Relaxed point defects in LiNa3W4Mo2Se8 (P-1)

Each is one defect in a periodic cell, named by the atoms that it adds and removes. Nearby atoms may have rearranged, and its site needn't be the most stable one. Unless it was free, the lattice is the bulk crystal's, which may come from another functional.

One Se vacancy (Li4Mo8Na12Se31W16), relaxed in r2SCANh:
71
Lattice="-6.199 5.9345 -7.4307 7.7893 6.1859 -7.4644 6.1755 -7.7677 -7.4995" pbc="T T T"
Se 6.393 5.846 -20.385
Na 7.8 3.129 -19.175
Na 4.267 4.723 -18.631
Se 5.51 2.265 -17.59
Mo 3.324 1.226 -16.675
Mo 4.115 8.207 -16.653
Mo 10.327 1.346 -16.637
Se 5.33 5.898 -16.373
Se 1.163 0.155 -15.752
Se 8.164 0.304 -15.684
Se 1.965 7.156 -15.686
W 4.363 3.364 -15.488
W 5.542 1.059 -15.233
Li 7.619 5.145 -15.235
W 2.17 2.259 -14.572
W 9.179 2.439 -14.547
W 2.979 9.293 -14.546
W 3.312 0.002 -14.327
W 10.354 0.131 -14.285
W 4.153 6.988 -14.294
Se 6.548 3.172 -14.069
Se 2.387 -2.494 -13.463
Se 9.374 -2.399 -13.477
Se 3.134 4.431 -13.414
Mo 4.3 2.082 -13.15
Se 5.524 -0.248 -12.99
Se 6.381 6.764 -13.012
Se -0.634 6.653 -12.943
Se 9.239 1.29 -12.171
Se 3.061 8.151 -12.164
Na 7.025 -3.076 -11.746
Na 7.835 3.923 -11.724
Na 0.677 4.325 -11.729
Na 0.686 1.027 -11.465
Na 3.533 -1.364 -11.193
Na 4.302 5.638 -11.192
Na 6.903 0.544 -10.693
Na 0.706 7.587 -10.654
Se 4.716 -3.848 -10.159
Se -1.475 2.99 -10.196
Se 5.498 3.115 -10.178
Se 1.422 -2.476 -9.37
Se 8.373 -2.326 -9.432
Se 2.195 4.472 -9.383
Mo 3.351 2.137 -9.157
Se 4.573 -0.191 -8.898
Se -1.579 6.676 -8.943
Se 5.363 6.797 -8.883
Se 1.177 1.062 -8.305
W -2.589 4.166 -8.058
W 4.402 4.278 -8.052
W 3.617 -2.709 -8.03
W 4.783 -5.012 -7.778
W -1.421 1.851 -7.813
W 5.583 1.971 -7.784
Li 7.016 -0.918 -7.592
Li 0.719 6.018 -7.521
Li 7.751 6.134 -7.508
W 2.172 3.213 -7.105
W 3.344 0.912 -6.834
Se -0.406 3.978 -6.66
Se 5.84 -2.915 -6.573
Se 6.579 4.108 -6.63
Se 2.408 -1.608 -5.977
Mo 3.639 -3.918 -5.676
Mo -2.554 2.941 -5.701
Mo 4.415 3.065 -5.697
Se 2.236 2.076 -4.72
Na 3.43 -0.416 -3.708
Na -0.118 1.35 -3.212
Se 1.375 -1.546 -1.916
